Relaxed surfaces of HfMoO4 (P2/c)

Miller indices refer to the conventional cell with roughly a = 4.8 Å, b = 5.7 Å, c = 5.1 Å, beta = 91.0°. A slab's termination, or an adsorbate's site, needn't be the most stable one. Unless it was free, the lattice is the bulk crystal's, which may come from another functional.

A (110) slab (12 Hf, 12 Mo and 48 O atoms), relaxed in r2SCAN:
72
Lattice="5.2916 0 0 0.354 14.7983 0 0 0 24.7957" pbc="T T F"
O 2.658 6.97 7.6
O 2.835 14.369 7.6
O 0.544 3.188 7.743
O 0.721 10.587 7.743
O 4.984 0.447 8.246
O 5.161 7.846 8.246
Mo 4.228 2.29 8.293
O 3.249 4.144 8.251
Mo 4.405 9.689 8.293
O 3.426 11.543 8.251
Hf 4.134 5.987 8.389
Hf 4.311 13.386 8.389
O 0.742 5.551 9.128
O 0.919 12.95 9.128
Hf 1.445 0.08 9.231
O 2.443 1.862 9.206
Mo 1.557 3.724 9.226
Hf 1.622 7.479 9.231
O 2.62 9.261 9.206
Mo 1.734 11.123 9.226
O 5.022 2.879 10.011
O 5.199 10.278 10.011
O 3.313 6.468 10.097
O 3.49 13.867 10.097
O 2.27 3.848 11.109
O 2.447 11.247 11.109
O 0.46 0.172 11.163
O 0.637 7.572 11.163
Hf 4.047 2.955 11.807
Hf 4.224 10.354 11.807
Mo 4.17 6.726 11.929
Mo 4.347 14.126 11.929
O 3.111 1.152 11.958
O 4.951 4.897 11.994
O 3.288 8.551 11.958
O 5.128 12.296 11.994
O 0.517 2.502 12.802
O 2.358 6.247 12.838
O 0.694 9.901 12.802
O 2.535 13.646 12.838
Mo 1.299 0.673 12.867
Mo 1.476 8.072 12.867
Hf 1.421 4.444 12.989
Hf 1.598 11.843 12.989
O 5.008 7.227 13.633
O 5.185 14.626 13.633
O 3.198 3.551 13.686
O 3.375 10.95 13.686
O 2.156 0.932 14.699
O 2.333 8.331 14.699
O 0.447 4.52 14.785
O 0.624 11.919 14.785
Mo 3.912 3.675 15.57
O 3.026 5.538 15.59
Hf 4.024 7.319 15.564
Mo 4.089 11.074 15.57
O 3.203 12.937 15.59
Hf 4.201 14.719 15.564
O 4.726 1.848 15.668
O 4.903 9.247 15.668
Hf 1.334 1.412 16.407
Hf 1.511 8.811 16.407
O 2.22 3.255 16.545
Mo 1.241 5.109 16.503
O 0.485 6.952 16.55
O 2.397 10.654 16.545
Mo 1.418 12.508 16.503
O 0.662 14.351 16.55
O 4.924 4.211 17.053
O 5.101 11.611 17.053
O 2.81 0.429 17.196
O 2.987 7.828 17.196

A (111) slab (16 Hf, 16 Mo and 64 O atoms), relaxed in r2SCAN:
96
Lattice="7.2385 0 0 -0.757 13.3081 0 0 0 26.4434" pbc="T T F"
O 3.266 6.133 7.643
O 6.507 12.787 7.643
O 5.604 3.886 8.028
O 0.596 5.762 7.989
O 1.607 10.54 8.028
O 3.837 12.416 7.989
Mo 0.107 4.138 8.541
Mo 3.348 10.792 8.541
O 2.189 3.596 8.567
O 5.429 10.25 8.567
Hf 6.002 0.568 8.717
O 0.162 2.048 8.708
Hf 2.005 7.222 8.717
O 3.403 8.702 8.708
Hf 3.891 4.748 8.878
Hf -0.107 11.402 8.878
Mo 2.163 1.586 9.102
Mo 5.404 8.24 9.102
O 4.255 1.529 9.444
O 0.257 8.183 9.444
O 5.257 6.219 9.662
O 1.259 12.873 9.662
O 2.531 5.985 10.137
O 5.772 12.639 10.137
O 0.051 4.245 10.441
O 3.292 10.899 10.441
O 4.498 3.965 10.81
O 0.501 10.619 10.81
O 2.177 2.125 11.026
O 5.418 8.779 11.026
Mo 4.234 2.112 11.412
Mo 0.236 8.766 11.412
O 6.296 1.68 11.549
Hf 5.813 5.516 11.471
O 2.298 8.334 11.549
Hf 1.816 12.17 11.471
O 4.185 0.093 11.805
O 0.187 6.747 11.805
Hf 0.577 2.947 12.02
Hf 3.818 9.601 12.02
Mo 2.208 6.341 12.063
Mo 5.449 12.995 12.063
O 4.258 6.325 12.495
O 0.261 12.979 12.495
O 1.993 4.467 12.639
O 5.233 11.121 12.639
O 6.467 4.224 13.029
O 2.469 10.878 13.029
O 4.013 2.43 13.414
O 0.015 9.084 13.414
O 1.248 2.187 13.804
O 4.489 8.841 13.804
O 6.221 0.329 13.948
O 2.223 6.983 13.948
Mo 1.033 0.313 14.38
Hf 2.664 3.707 14.424
Mo 4.274 6.967 14.38
Hf 5.904 10.361 14.424
O 6.294 6.561 14.638
O 2.297 13.215 14.638
O 4.184 4.974 14.894
O 0.186 11.628 14.894
Hf 4.666 1.138 14.973
Mo 6.245 4.542 15.032
Hf 0.668 7.792 14.973
Mo 2.247 11.196 15.032
O 1.063 4.529 15.418
O 4.304 11.183 15.418
O 5.981 2.689 15.633
O 1.983 9.343 15.633
O 3.19 2.409 16.002
O 6.43 9.063 16.002
O 0.71 0.669 16.307
O 3.95 7.323 16.307
O 5.222 0.435 16.781
O 1.225 7.089 16.781
O 6.224 5.125 16.999
O 2.226 11.779 16.999
Mo 1.078 5.068 17.341
Mo 4.318 11.722 17.341
Hf 6.589 1.906 17.566
Hf 2.591 8.56 17.566
O 3.079 4.606 17.735
Hf 4.477 6.086 17.727
O 6.319 11.26 17.735
Hf 0.479 12.74 17.727
Mo 3.133 2.516 17.902
O 1.052 3.058 17.876
Mo 6.374 9.171 17.902
O 4.293 9.712 17.876
O 4.875 2.768 18.415
O 0.877 9.422 18.415
O 2.644 0.893 18.454
O 5.885 7.547 18.454
O -0.026 0.521 18.8
O 3.215 7.175 18.8

A (11-1) slab (16 Hf, 16 Mo and 64 O atoms), relaxed in r2SCAN:
96
Lattice="6.9749 0 0 0.7856 13.4465 0 0 0 26.6342" pbc="T T F"
O 6.416 4.648 7.738
O 3.321 11.371 7.738
O 2.113 4.576 7.871
O 5.994 11.3 7.871
O 4.423 2.542 8.021
O 1.328 9.265 8.021
O 2.528 0.518 8.498
O 0.435 2.089 8.456
O 6.409 7.241 8.498
O 4.316 8.812 8.456
Hf 2.472 2.713 8.552
Hf 6.352 9.436 8.552
Mo 0.88 5.802 8.658
Mo 4.76 12.525 8.658
Mo 5.855 3.382 8.858
Mo 2.761 10.105 8.858
Hf 0.57 0.085 9.175
Hf 4.45 6.809 9.175
O 5.528 0.122 9.427
O 2.433 6.846 9.427
O 4.558 4.836 9.608
O 1.463 11.56 9.608
O 0.343 4.606 10.037
O 4.224 11.329 10.037
O 2.655 2.868 10.475
O 6.536 9.591 10.475
O 5.466 2.686 10.723
O 2.372 9.409 10.723
O 0.65 0.688 11.015
O 4.53 7.411 11.015
Mo 4.075 4.06 11.478
Mo 0.981 10.784 11.478
O 3.596 0.29 11.602
Hf 5.554 0.774 11.557
O 0.502 7.013 11.602
Hf 2.46 7.497 11.557
O 2.589 5.405 11.836
O 6.469 12.128 11.836
Mo 2.144 1.656 12.113
Hf 0.587 4.914 12.095
Mo 6.025 8.379 12.113
Hf 4.467 11.637 12.095
O 5.539 4.973 12.549
O 2.445 11.697 12.549
O 0.732 3.002 12.725
O 4.612 9.726 12.725
O 3.529 2.819 13.066
O 7.409 9.542 13.066
O 5.755 1 13.568
O 2.661 7.724 13.568
O 1.577 0.817 13.909
O 5.457 7.54 13.909
O 0.65 5.569 14.085
O 4.53 12.293 14.085
Mo 0.165 2.164 14.521
Hf 5.602 5.629 14.539
Mo 4.045 8.887 14.521
Hf 2.508 12.352 14.539
O 3.6 5.138 14.798
O 7.48 11.861 14.798
O 5.688 3.529 15.032
O 2.593 10.253 15.032
Hf 3.729 3.046 15.077
Hf 0.635 9.769 15.077
Mo 2.114 6.482 15.156
Mo 5.994 13.206 15.156
O 1.659 3.132 15.619
O 5.539 9.855 15.619
O 3.818 1.133 15.911
O 0.723 7.857 15.911
O 6.629 0.952 16.16
O 3.534 7.675 16.16
O 5.846 5.937 16.597
O 2.751 12.66 16.597
O 1.632 5.706 17.026
O 5.512 12.43 17.026
O 3.756 3.697 17.207
O 0.662 10.421 17.207
Hf 1.739 3.734 17.459
Hf 5.62 10.458 17.459
Mo 3.428 0.438 17.776
Mo 7.309 7.161 17.776
Mo 5.309 4.741 17.977
Mo 2.214 11.464 17.977
Hf 6.812 1.107 18.082
O 6.756 3.302 18.136
Hf 3.717 7.83 18.082
O 3.661 10.025 18.136
O 1.874 1.731 18.178
O 5.754 8.454 18.178
O 4.861 1.278 18.614
O 1.766 8.001 18.614
O 4.076 5.967 18.764
O 0.981 12.69 18.764
O 6.748 5.895 18.896
O 3.654 12.618 18.896
